Relaxed structures from a DFT study of Ti at the (11-21)[1-100] symmetric tilt grain boundary in hcp Ru

They can include metastable forms and reference structures, such as a clean host or a free molecule. Learned potentials proposed many of the starting structures, and made any amorphous part.

A periodic cell (Ru159Ti), relaxed in r2SCAN with the first 28 atoms held:
160
Lattice="9.3673 0 0 -4.6836 8.9433 0 0 0 25.8807" pbc="T T T"
Ru 2.342 2.517 0
Ru 7.025 2.517 0
Ru 0 6.989 0
Ru 4.684 6.989 0
Ru 1.033 0.376 0.723
Ru 5.717 0.376 0.723
Ru -1.309 4.848 0.723
Ru 3.375 4.848 0.723
Ru 0.158 2.822 1.337
Ru 4.842 2.822 1.337
Ru -2.184 7.294 1.337
Ru 2.5 7.294 1.337
Ru 3.35 0.806 1.944
Ru 8.034 0.806 1.944
Ru 1.008 5.278 1.944
Ru 5.692 5.278 1.944
Ru 1.333 0.806 23.937
Ru 6.017 0.806 23.937
Ru -1.008 5.278 23.937
Ru 3.675 5.278 23.937
Ru -0.158 2.822 24.543
Ru 4.526 2.822 24.543
Ru -2.5 7.294 24.543
Ru 2.184 7.294 24.543
Ru 3.65 0.376 25.157
Ru 8.334 0.376 25.157
Ru 1.309 4.848 25.157
Ru 5.992 4.848 25.157
Ru 2.498 3.229 2.607
Ru 7.182 3.229 2.605
Ru 0.157 7.702 2.607
Ru 4.84 7.702 2.607
Ru 0.973 1.204 3.25
Ru 5.657 1.204 3.248
Ru -1.369 5.676 3.248
Ru 3.314 5.676 3.248
Ru 0.192 3.657 3.886
Ru 4.874 3.659 3.886
Ru -2.15 8.132 3.89
Ru 2.533 8.129 3.886
Ru 3.313 1.628 4.537
Ru 7.995 1.629 4.537
Ru 0.97 6.098 4.538
Ru 5.654 6.099 4.54
Ru 2.53 4.07 5.187
Ru 7.214 4.072 5.189
Ru 0.188 8.542 5.187
Ru 4.87 8.544 5.187
Ru 0.974 2.041 5.834
Ru 5.659 2.041 5.834
Ru -1.367 6.511 5.831
Ru 3.316 6.513 5.831
Ru 2.529 0.007 6.466
Ru 7.212 0.008 6.464
Ru 0.187 4.478 6.47
Ru 4.871 4.481 6.468
Ru 8.002 2.447 7.106
Ru 3.32 2.451 7.106
Ru 0.976 6.913 7.108
Ru 5.658 6.921 7.104
Ru 0.191 0.421 7.757
Ru 4.881 0.417 7.754
Ru -2.147 4.884 7.751
Ru 2.531 4.892 7.755
Ru 0.979 2.854 8.416
Ru 5.656 2.866 8.396
Ru -1.368 7.33 8.4
Ru 3.313 7.33 8.404
Ru 2.535 0.827 9.039
Ru 0.198 5.307 9.046
Ru 4.881 5.32 9.049
Ru 7.211 0.823 9.058
Ru -1.35 3.284 9.693
Ru 3.332 3.29 9.701
Ru 0.978 7.746 9.694
Ru -3.697 7.764 9.691
Ru 0.168 1.244 10.328
Ru 4.877 1.249 10.314
Ru -2.189 5.721 10.328
Ru 2.51 5.71 10.342
Ru 0.996 3.686 10.987
Ru 5.69 3.666 10.992
Ru -1.337 8.14 10.999
Ru 3.344 8.145 11
Ti 2.472 1.677 11.63
Ru 7.187 1.667 11.596
Ru 0.157 6.135 11.596
Ru 4.874 6.169 11.578
Ru -1.298 4.115 12.23
Ru 1.036 8.584 12.218
Ru 3.461 4.18 12.251
Ru -3.629 8.592 12.251
Ru 4.656 1.96 12.934
Ru -2.343 6.431 12.941
Ru -0.1 1.965 13.004
Ru 2.278 6.44 12.977
Ru 1.316 4.057 13.632
Ru 5.973 4.093 13.649
Ru -1.046 8.557 13.655
Ru 3.624 8.55 13.664
Ru 2.161 1.609 14.28
Ru 6.863 1.633 14.274
Ru -0.147 6.098 14.269
Ru 4.503 6.095 14.266
Ru 3.664 3.635 14.881
Ru -1.005 3.654 14.902
Ru -3.365 8.114 14.887
Ru 1.325 8.126 14.901
Ru -0.18 1.224 15.549
Ru -2.518 5.696 15.548
Ru 2.173 5.694 15.541
Ru 4.505 1.224 15.551
Ru 1.356 3.256 16.184
Ru 6.044 3.252 16.184
Ru -0.984 7.72 16.186
Ru 3.7 7.72 16.188
Ru 2.143 0.798 16.831
Ru 6.824 0.805 16.836
Ru -0.198 5.274 16.831
Ru 4.485 5.269 16.822
Ru -0.977 2.835 17.482
Ru 3.706 2.833 17.483
Ru -3.321 7.305 17.483
Ru 1.366 7.304 17.478
Ru -0.196 0.39 18.134
Ru 4.491 0.392 18.129
Ru -2.536 4.866 18.128
Ru 2.149 4.863 18.131
Ru 1.363 2.426 18.774
Ru 6.047 2.428 18.774
Ru -0.978 6.898 18.773
Ru 3.705 6.895 18.773
Ru -0.189 4.46 19.411
Ru 4.495 4.46 19.409
Ru -2.531 8.933 19.408
Ru 2.152 8.931 19.411
Ru -0.978 2.026 20.049
Ru 3.707 2.025 20.046
Ru -3.318 6.496 20.046
Ru 1.364 6.496 20.048
Ru 2.151 4.056 20.692
Ru 6.835 4.057 20.693
Ru -0.192 8.528 20.692
Ru 4.493 8.528 20.691
Ru 1.371 1.616 21.342
Ru 6.054 1.616 21.343
Ru -0.971 6.088 21.342
Ru 3.713 6.087 21.342
Ru -0.192 3.648 21.995
Ru 4.492 3.647 21.994
Ru -2.534 8.119 21.995
Ru 2.15 8.119 21.995
Ru 3.709 1.196 22.633
Ru 8.392 1.196 22.633
Ru 1.367 5.667 22.633
Ru 6.05 5.668 22.633
Ru 2.183 3.224 23.273
Ru 6.867 3.224 23.273
Ru -0.158 7.696 23.273
Ru 4.525 7.695 23.273

A periodic cell (Ru159Ti), relaxed in r2SCAN with the first 28 atoms held:
160
Lattice="9.3673 0 0 -4.6836 8.9433 0 0 0 25.8807" pbc="T T T"
Ru 2.342 2.517 0
Ru 7.025 2.517 0
Ru 0 6.989 0
Ru 4.684 6.989 0
Ru 1.033 0.376 0.723
Ru 5.717 0.376 0.723
Ru -1.309 4.848 0.723
Ru 3.375 4.848 0.723
Ru 0.158 2.822 1.337
Ru 4.842 2.822 1.337
Ru -2.184 7.294 1.337
Ru 2.5 7.294 1.337
Ru 3.35 0.806 1.944
Ru 8.034 0.806 1.944
Ru 1.008 5.278 1.944
Ru 5.692 5.278 1.944
Ru 1.333 0.806 23.937
Ru 6.017 0.806 23.937
Ru -1.008 5.278 23.937
Ru 3.675 5.278 23.937
Ru -0.158 2.822 24.543
Ru 4.526 2.822 24.543
Ru -2.5 7.294 24.543
Ru 2.184 7.294 24.543
Ru 3.65 0.376 25.157
Ru 8.334 0.376 25.157
Ru 1.309 4.848 25.157
Ru 5.992 4.848 25.157
Ru 2.494 3.223 2.606
Ru 7.178 3.223 2.607
Ru 0.152 7.695 2.607
Ru 4.835 7.695 2.606
Ru 0.968 1.195 3.249
Ru 5.652 1.195 3.25
Ru -1.374 5.665 3.25
Ru 3.31 5.665 3.247
Ru 0.183 3.646 3.887
Ru 4.867 3.647 3.885
Ru -2.158 8.117 3.885
Ru 2.526 8.118 3.885
Ru 3.303 1.612 4.538
Ru 7.987 1.614 4.542
Ru 0.961 6.084 4.539
Ru 5.646 6.085 4.538
Ru 2.52 4.053 5.187
Ru 7.204 4.052 5.187
Ru 0.177 8.522 5.187
Ru 4.861 8.523 5.19
Ru 0.964 2.02 5.831
Ru 5.645 2.019 5.83
Ru -1.378 6.491 5.832
Ru 3.304 6.492 5.833
Ru 0.175 4.456 6.469
Ru 4.857 4.456 6.471
Ru -2.168 8.929 6.468
Ru 2.515 8.927 6.468
Ru 3.302 2.419 7.102
Ru 7.985 2.418 7.109
Ru 0.961 6.89 7.106
Ru 5.645 6.892 7.106
Ru 0.178 0.388 7.748
Ru 4.857 0.381 7.752
Ru -2.168 4.863 7.753
Ru 2.518 4.859 7.753
Ru 0.955 2.83 8.403
Ru 5.636 2.826 8.401
Ru -1.384 7.302 8.406
Ru 3.299 7.296 8.401
Ru 4.864 5.271 9.045
Ru 2.519 0.795 9.054
Ru 7.201 0.792 9.052
Ru 0.172 5.263 9.061
Ru -1.382 3.234 9.678
Ru 3.314 3.235 9.701
Ru -3.727 7.724 9.691
Ru 0.957 7.718 9.685
Ru 0.144 1.223 10.332
Ru 4.837 1.204 10.324
Ru -2.195 5.685 10.348
Ru 2.486 5.693 10.33
Ru 0.986 3.632 10.978
Ru 5.637 3.619 10.963
Ru -1.353 8.094 11.005
Ru 3.346 8.1 10.996
Ru 2.483 1.617 11.62
Ru 7.183 1.613 11.627
Ru 0.167 6.105 11.595
Ru 4.845 6.066 11.608
Ru 3.358 4.077 12.22
Ru 1.022 8.55 12.214
Ru -3.69 8.553 12.195
Ti -1.265 4.086 12.275
Ru 4.685 1.95 12.924
Ru 0.049 1.952 12.922
Ru 2.351 6.433 12.942
Ru -2.366 6.476 12.95
Ru 5.96 4.123 13.603
Ru 1.338 4.114 13.682
Ru -1.014 8.583 13.674
Ru 3.636 8.595 13.656
Ru 2.212 1.671 14.294
Ru 6.882 1.701 14.275
Ru -0.155 6.125 14.271
Ru 4.546 6.167 14.283
Ru -0.985 3.686 14.913
Ru 3.691 3.692 14.896
Ru -3.337 8.166 14.892
Ru 1.339 8.163 14.883
Ru -0.148 1.261 15.548
Ru -2.492 5.73 15.531
Ru 4.542 1.264 15.554
Ru 2.186 5.741 15.554
Ru 1.379 3.291 16.186
Ru 6.06 3.293 16.185
Ru -0.965 7.763 16.189
Ru 3.718 7.766 16.193
Ru 2.162 0.838 16.831
Ru 6.846 0.839 16.824
Ru -0.177 5.317 16.833
Ru 4.502 5.309 16.827
Ru -0.959 2.867 17.482
Ru 3.727 2.868 17.486
Ru -3.3 7.334 17.473
Ru 1.382 7.34 17.48
Ru -0.176 0.421 18.131
Ru 4.505 0.422 18.132
Ru -2.522 4.894 18.129
Ru 2.164 4.895 18.131
Ru 1.38 2.453 18.779
Ru 6.061 2.453 18.772
Ru -0.965 6.924 18.776
Ru 3.721 6.926 18.776
Ru 2.166 0.01 19.412
Ru 6.849 0.013 19.411
Ru -0.176 4.483 19.414
Ru 4.508 4.484 19.413
Ru -0.965 2.046 20.046
Ru 3.718 2.046 20.049
Ru -3.307 6.517 20.047
Ru 1.376 6.518 20.047
Ru 2.161 4.076 20.693
Ru 6.845 4.075 20.691
Ru -0.181 8.547 20.693
Ru 4.503 8.546 20.692
Ru 1.379 1.632 21.341
Ru 6.063 1.632 21.341
Ru -0.963 6.103 21.342
Ru 3.72 6.103 21.343
Ru -0.187 3.66 21.995
Ru 4.497 3.659 21.995
Ru -2.529 8.132 21.995
Ru 2.155 8.132 21.994
Ru 3.714 1.206 22.633
Ru 8.398 1.205 22.633
Ru 1.373 5.678 22.633
Ru 6.056 5.677 22.633
Ru 2.186 3.229 23.275
Ru 6.87 3.229 23.274
Ru -0.156 7.701 23.274
Ru 4.528 7.701 23.274

A periodic cell (Ru159Ti), relaxed in r2SCAN with the first 28 atoms held:
160
Lattice="9.3673 0 0 -4.6836 8.9433 0 0 0 25.8807" pbc="T T T"
Ru 2.342 2.517 0
Ru 7.025 2.517 0
Ru 0 6.989 0
Ru 4.684 6.989 0
Ru 1.033 0.376 0.723
Ru 5.717 0.376 0.723
Ru -1.309 4.848 0.723
Ru 3.375 4.848 0.723
Ru 0.158 2.822 1.337
Ru 4.842 2.822 1.337
Ru -2.184 7.294 1.337
Ru 2.5 7.294 1.337
Ru 3.35 0.806 1.944
Ru 8.034 0.806 1.944
Ru 1.008 5.278 1.944
Ru 5.692 5.278 1.944
Ru 1.333 0.806 23.937
Ru 6.017 0.806 23.937
Ru -1.008 5.278 23.937
Ru 3.675 5.278 23.937
Ru -0.158 2.822 24.543
Ru 4.526 2.822 24.543
Ru -2.5 7.294 24.543
Ru 2.184 7.294 24.543
Ru 3.65 0.376 25.157
Ru 8.334 0.376 25.157
Ru 1.309 4.848 25.157
Ru 5.992 4.848 25.157
Ru 2.5 3.227 2.606
Ru 7.183 3.227 2.607
Ru 0.158 7.699 2.606
Ru 4.841 7.698 2.605
Ru 0.974 1.2 3.248
Ru 5.658 1.199 3.247
Ru -1.367 5.671 3.248
Ru 3.316 5.671 3.247
Ru 0.193 3.653 3.885
Ru 4.877 3.653 3.885
Ru -2.148 8.125 3.887
Ru 2.536 8.126 3.886
Ru 3.316 1.623 4.537
Ru 7.999 1.622 4.539
Ru 0.973 6.093 4.537
Ru 5.657 6.093 4.538
Ru 2.534 4.064 5.188
Ru 7.218 4.064 5.19
Ru 0.193 8.535 5.187
Ru 4.877 8.536 5.19
Ru 0.979 2.031 5.829
Ru 5.663 2.033 5.832
Ru -1.363 6.503 5.833
Ru 3.321 6.504 5.833
Ru 7.217 0.001 6.47
Ru 0.191 4.47 6.467
Ru 4.876 4.471 6.469
Ru -2.149 8.942 6.466
Ru 3.324 2.436 7.106
Ru 8.007 2.436 7.108
Ru 0.983 6.909 7.103
Ru 5.666 6.906 7.105
Ru 4.885 0.404 7.747
Ru 2.54 4.878 7.748
Ru 0.203 0.404 7.751
Ru -2.142 4.874 7.757
Ru 5.668 2.846 8.402
Ru 0.982 2.853 8.397
Ru -1.359 7.315 8.402
Ru 3.324 7.319 8.397
Ru 0.198 5.295 9.049
Ru 2.552 0.814 9.057
Ru 7.232 0.816 9.053
Ru 4.89 5.285 9.054
Ru -1.353 3.259 9.713
Ru 3.329 3.275 9.682
Ru -3.694 7.736 9.696
Ru 0.991 7.737 9.691
Ru 0.184 1.236 10.306
Ru 4.859 1.236 10.333
Ru -2.166 5.715 10.329
Ru 2.514 5.723 10.328
Ru 1.024 3.661 10.983
Ru 5.71 3.66 11
Ru -1.317 8.119 10.992
Ru 3.371 8.146 10.995
Ru 2.557 1.645 11.562
Ru 7.212 1.622 11.632
Ru 0.195 6.1 11.607
Ru 4.846 6.117 11.603
Ru -1.31 4.122 12.219
Ru 3.38 4.093 12.216
Ru -3.616 8.594 12.249
Ru 1.046 8.557 12.237
Ti -0.001 1.993 12.94
Ru 4.682 1.962 12.94
Ru 2.38 6.438 12.915
Ru -2.38 6.438 12.961
Ru -1.051 8.558 13.643
Ru 3.61 8.595 13.631
Ru 1.304 4.125 13.66
Ru 5.981 4.096 13.663
Ru 2.151 1.623 14.247
Ru 6.806 1.647 14.317
Ru -0.201 6.103 14.276
Ru 4.516 6.12 14.28
Ru -1.028 3.663 14.898
Ru 3.653 3.662 14.881
Ru -3.374 8.149 14.886
Ru 1.314 8.121 14.889
Ru 4.506 1.237 15.548
Ru -0.187 1.237 15.575
Ru -2.516 5.724 15.553
Ru 2.164 5.716 15.551
Ru 1.35 3.262 16.167
Ru 6.036 3.278 16.199
Ru -0.993 7.74 16.19
Ru 3.691 7.738 16.186
Ru 2.132 0.817 16.826
Ru 6.812 0.814 16.822
Ru -0.202 5.295 16.831
Ru 4.474 5.286 16.827
Ru 3.697 2.846 17.478
Ru -0.986 2.854 17.483
Ru -3.327 7.32 17.483
Ru 1.357 7.316 17.479
Ru -0.205 0.405 18.13
Ru 4.48 0.404 18.134
Ru -2.542 4.879 18.133
Ru 2.14 4.874 18.123
Ru 1.358 2.438 18.772
Ru 6.041 2.437 18.774
Ru -0.985 6.911 18.777
Ru 3.699 6.907 18.776
Ru 2.148 0.001 19.41
Ru -0.193 4.47 19.413
Ru 4.489 4.47 19.411
Ru 2.147 8.94 19.414
Ru 3.701 2.035 20.049
Ru -3.325 6.506 20.047
Ru 1.36 6.504 20.047
Ru -0.982 2.033 20.051
Ru 2.146 4.064 20.691
Ru 6.83 4.065 20.693
Ru -0.195 8.536 20.694
Ru 4.488 8.537 20.691
Ru 1.367 1.623 21.341
Ru 6.05 1.624 21.343
Ru -0.975 6.095 21.343
Ru 3.709 6.094 21.342
Ru -0.195 3.652 21.994
Ru 4.488 3.652 21.995
Ru -2.537 8.126 21.994
Ru 2.147 8.125 21.993
Ru 3.707 1.2 22.634
Ru 8.391 1.201 22.633
Ru 1.366 5.672 22.633
Ru 6.049 5.672 22.634
Ru 2.182 3.227 23.274
Ru 6.865 3.227 23.274
Ru -0.16 7.698 23.274
Ru 4.523 7.698 23.275

A periodic cell (Ru159Ti), relaxed in r2SCAN with the first 28 atoms held:
160
Lattice="9.3673 0 0 -4.6836 8.9433 0 0 0 25.8807" pbc="T T T"
Ru 2.342 2.517 0
Ru 7.025 2.517 0
Ru 0 6.989 0
Ru 4.684 6.989 0
Ru 1.033 0.376 0.723
Ru 5.717 0.376 0.723
Ru -1.309 4.848 0.723
Ru 3.375 4.848 0.723
Ru 0.158 2.822 1.337
Ru 4.842 2.822 1.337
Ru -2.184 7.294 1.337
Ru 2.5 7.294 1.337
Ru 3.35 0.806 1.944
Ru 8.034 0.806 1.944
Ru 1.008 5.278 1.944
Ru 5.692 5.278 1.944
Ru 1.333 0.806 23.937
Ru 6.017 0.806 23.937
Ru -1.008 5.278 23.937
Ru 3.675 5.278 23.937
Ru -0.158 2.822 24.543
Ru 4.526 2.822 24.543
Ru -2.5 7.294 24.543
Ru 2.184 7.294 24.543
Ru 3.65 0.376 25.157
Ru 8.334 0.376 25.157
Ru 1.309 4.848 25.157
Ru 5.992 4.848 25.157
Ru 2.497 3.233 2.607
Ru 7.18 3.233 2.605
Ru 0.155 7.705 2.605
Ru 4.839 7.705 2.606
Ru 5.653 1.208 3.248
Ru -1.371 5.682 3.248
Ru 3.311 5.679 3.249
Ru 0.968 1.211 3.253
Ru 0.187 3.665 3.882
Ru 4.873 3.666 3.884
Ru -2.154 8.137 3.888
Ru 2.53 8.136 3.886
Ru 3.31 1.639 4.537
Ru 7.991 1.637 4.537
Ru 0.966 6.108 4.535
Ru 5.65 6.109 4.538
Ru 2.526 4.082 5.191
Ru 7.21 4.083 5.191
Ru 0.184 8.555 5.186
Ru 4.866 8.551 5.185
Ru 0.968 2.05 5.826
Ru 5.654 2.051 5.828
Ru -1.373 6.527 5.834
Ru 3.311 6.522 5.836
Ru 2.523 0.026 6.467
Ru 7.208 0.018 6.472
Ru 0.179 4.496 6.466
Ru 4.864 4.493 6.466
Ru 3.313 2.467 7.113
Ru 7.99 2.464 7.11
Ru 0.974 6.938 7.101
Ru 5.65 6.93 7.102
Ru 0.185 0.434 7.749
Ru -2.156 4.911 7.748
Ru 4.871 0.431 7.753
Ru 2.525 4.901 7.767
Ru 0.974 2.876 8.391
Ru 5.656 2.869 8.403
Ru -1.381 7.366 8.402
Ru 3.307 7.351 8.403
Ru 0.184 5.338 9.041
Ru 7.214 0.844 9.057
Ru 2.53 0.858 9.061
Ru 4.869 5.321 9.052
Ru -1.382 3.305 9.678
Ru 3.321 3.301 9.693
Ru -3.699 7.779 9.678
Ru 0.974 7.761 9.694
Ru 0.153 1.265 10.331
Ru 4.843 1.274 10.335
Ru -2.185 5.745 10.34
Ru 2.504 5.75 10.342
Ti 1.014 3.695 10.987
Ru 5.697 3.7 10.992
Ru -1.35 8.193 10.99
Ru 3.343 8.171 11.004
Ru 2.493 1.702 11.617
Ru 7.206 1.695 11.583
Ru 0.12 6.202 11.589
Ru 4.859 6.185 11.574
Ru -1.255 4.125 12.242
Ru -3.636 8.608 12.224
Ru 1.068 8.62 12.233
Ru 3.511 4.173 12.307
Ru -0.041 1.926 12.976
Ru 4.651 1.944 12.972
Ru -2.377 6.433 12.962
Ru 2.278 6.426 12.959
Ru 5.978 4.054 13.644
Ru 1.328 4.041 13.651
Ru -1.014 8.526 13.673
Ru 3.646 8.519 13.666
Ru 2.186 1.595 14.269
Ru 6.865 1.603 14.269
Ru -0.154 6.056 14.255
Ru 4.512 6.066 14.263
Ru -0.992 3.62 14.891
Ru 3.68 3.623 14.893
Ru -3.351 8.093 14.89
Ru 1.328 8.094 14.892
Ru -2.51 5.671 15.539
Ru 2.177 5.68 15.547
Ru -0.165 1.198 15.557
Ru 4.521 1.201 15.558
Ru 1.367 3.225 16.189
Ru 6.058 3.229 16.191
Ru -0.973 7.696 16.183
Ru 3.711 7.693 16.188
Ru 2.153 0.783 16.833
Ru 6.837 0.782 16.829
Ru 4.495 5.25 16.828
Ru -0.191 5.253 16.829
Ru -0.971 2.816 17.482
Ru 3.716 2.813 17.49
Ru -3.31 7.287 17.478
Ru 1.372 7.286 17.481
Ru -0.186 0.374 18.129
Ru 4.498 0.373 18.131
Ru -2.527 4.849 18.13
Ru 2.156 4.847 18.131
Ru 1.371 2.413 18.771
Ru 6.055 2.411 18.773
Ru -0.971 6.882 18.774
Ru 3.712 6.882 18.775
Ru -0.183 4.447 19.408
Ru 4.501 4.447 19.411
Ru -2.525 8.917 19.409
Ru 2.159 8.917 19.41
Ru -0.971 2.013 20.048
Ru 3.712 2.012 20.047
Ru -3.313 6.484 20.047
Ru 1.37 6.484 20.048
Ru 2.156 4.045 20.692
Ru 6.839 4.046 20.693
Ru -0.186 8.517 20.693
Ru 4.498 8.517 20.693
Ru 1.374 1.606 21.344
Ru 6.058 1.607 21.343
Ru -0.968 6.078 21.342
Ru 3.716 6.079 21.343
Ru -0.188 3.64 21.995
Ru 4.495 3.64 21.995
Ru -2.53 8.112 21.994
Ru 2.153 8.112 21.995
Ru 3.711 1.191 22.633
Ru 8.394 1.191 22.632
Ru 1.369 5.662 22.632
Ru 6.053 5.663 22.632
Ru 2.186 3.22 23.273
Ru 6.869 3.22 23.273
Ru -0.156 7.691 23.273
Ru 4.528 7.692 23.273

A periodic cell (Ru159Ti), relaxed in r2SCAN with the first 28 atoms held:
160
Lattice="9.3673 0 0 -4.6836 8.9433 0 0 0 25.8807" pbc="T T T"
Ru 2.342 2.517 0
Ru 7.025 2.517 0
Ru 0 6.989 0
Ru 4.684 6.989 0
Ru 1.033 0.376 0.723
Ru 5.717 0.376 0.723
Ru -1.309 4.848 0.723
Ru 3.375 4.848 0.723
Ru 0.158 2.822 1.337
Ru 4.842 2.822 1.337
Ru -2.184 7.294 1.337
Ru 2.5 7.294 1.337
Ru 3.35 0.806 1.944
Ru 8.034 0.806 1.944
Ru 1.008 5.278 1.944
Ru 5.692 5.278 1.944
Ru 1.333 0.806 23.937
Ru 6.017 0.806 23.937
Ru -1.008 5.278 23.937
Ru 3.675 5.278 23.937
Ru -0.158 2.822 24.543
Ru 4.526 2.822 24.543
Ru -2.5 7.294 24.543
Ru 2.184 7.294 24.543
Ru 3.65 0.376 25.157
Ru 8.334 0.376 25.157
Ru 1.309 4.848 25.157
Ru 5.992 4.848 25.157
Ru 2.497 3.229 2.606
Ru 7.182 3.228 2.606
Ru 0.156 7.699 2.605
Ru 4.84 7.702 2.61
Ru 0.973 1.202 3.244
Ru 5.655 1.203 3.246
Ru -1.37 5.673 3.248
Ru 3.314 5.673 3.249
Ru 0.188 3.655 3.883
Ru 4.872 3.657 3.885
Ru -2.152 8.129 3.885
Ru 2.53 8.129 3.883
Ru 3.309 1.627 4.539
Ru 7.992 1.627 4.539
Ru 0.968 6.099 4.535
Ru 5.652 6.096 4.535
Ru 2.527 4.071 5.188
Ru 7.212 4.068 5.191
Ru 0.184 8.54 5.184
Ru 4.871 8.539 5.184
Ru 0.973 2.04 5.832
Ru 5.656 2.04 5.83
Ru -1.371 6.505 5.836
Ru 3.313 6.514 5.832
Ru 2.53 0.007 6.47
Ru 7.206 0.009 6.471
Ru 0.178 4.484 6.464
Ru 4.867 4.475 6.465
Ru 3.313 2.448 7.102
Ru 7.999 2.44 7.115
Ru 0.972 6.914 7.106
Ru 5.655 6.916 7.103
Ru 0.179 0.409 7.743
Ru 4.874 0.404 7.749
Ru -2.153 4.887 7.746
Ru 2.535 4.897 7.752
Ru 0.971 2.871 8.394
Ru 5.651 2.857 8.4
Ru -1.372 7.322 8.401
Ru 3.311 7.33 8.407
Ru 2.545 0.825 9.046
Ru 7.218 0.824 9.042
Ru 0.195 5.281 9.062
Ru 4.867 5.293 9.052
Ru -1.367 3.287 9.693
Ru 3.309 3.279 9.695
Ru -3.703 7.735 9.69
Ru 0.978 7.751 9.694
Ru 4.831 1.255 10.333
Ru -2.183 5.726 10.338
Ru 2.509 5.724 10.327
Ti 0.182 1.249 10.352
Ru 1.011 3.694 11.004
Ru 5.685 3.682 10.989
Ru 3.339 8.133 11.001
Ru -1.344 8.152 10.985
Ru 2.522 1.655 11.596
Ru 7.137 1.684 11.622
Ru 0.145 6.149 11.602
Ru 4.849 6.155 11.596
Ru -1.299 4.113 12.216
Ru 3.395 4.116 12.232
Ru 1.045 8.575 12.229
Ru -3.626 8.579 12.251
Ru 4.708 1.958 12.927
Ru -2.334 6.415 12.938
Ru -0.079 1.962 12.992
Ru 2.316 6.425 12.957
Ru 1.302 4.074 13.655
Ru 5.993 4.092 13.665
Ru 3.642 8.547 13.663
Ru -1.039 8.563 13.658
Ru 2.147 1.616 14.264
Ru 6.873 1.638 14.277
Ru -0.158 6.106 14.279
Ru 4.513 6.1 14.278
Ru 3.667 3.638 14.878
Ru -1.012 3.659 14.903
Ru -3.353 8.116 14.897
Ru 1.329 8.126 14.891
Ru 2.182 5.697 15.542
Ru -0.16 1.226 15.558
Ru 4.508 1.228 15.557
Ru -2.504 5.7 15.555
Ru 1.365 3.257 16.188
Ru 6.045 3.254 16.186
Ru -0.977 7.727 16.188
Ru 3.705 7.727 16.191
Ru 2.152 0.805 16.826
Ru 6.827 0.804 16.833
Ru -0.192 5.279 16.834
Ru 4.489 5.275 16.827
Ru -0.973 2.836 17.482
Ru 3.71 2.838 17.484
Ru -3.315 7.309 17.481
Ru 1.372 7.307 17.48
Ru -0.192 0.395 18.133
Ru 4.494 0.395 18.128
Ru -2.531 4.868 18.131
Ru 2.153 4.866 18.131
Ru 1.367 2.428 18.774
Ru 6.051 2.43 18.776
Ru -0.975 6.901 18.776
Ru 3.71 6.899 18.775
Ru -0.186 4.462 19.412
Ru 4.498 4.462 19.412
Ru -2.529 8.934 19.412
Ru 2.157 8.933 19.41
Ru -0.975 2.027 20.05
Ru 3.71 2.026 20.048
Ru -3.316 6.498 20.049
Ru 1.368 6.498 20.048
Ru 2.154 4.058 20.693
Ru 6.837 4.058 20.693
Ru -0.188 8.53 20.693
Ru 4.495 8.529 20.693
Ru 1.372 1.618 21.343
Ru 6.056 1.617 21.342
Ru -0.969 6.089 21.342
Ru 3.714 6.089 21.343
Ru -0.191 3.649 21.995
Ru 4.493 3.648 21.994
Ru -2.532 8.121 21.994
Ru 2.151 8.12 21.995
Ru 3.71 1.197 22.633
Ru 8.394 1.197 22.634
Ru 1.368 5.668 22.634
Ru 6.052 5.669 22.633
Ru 2.184 3.224 23.274
Ru 6.868 3.224 23.274
Ru -0.157 7.696 23.274
Ru 4.526 7.696 23.274
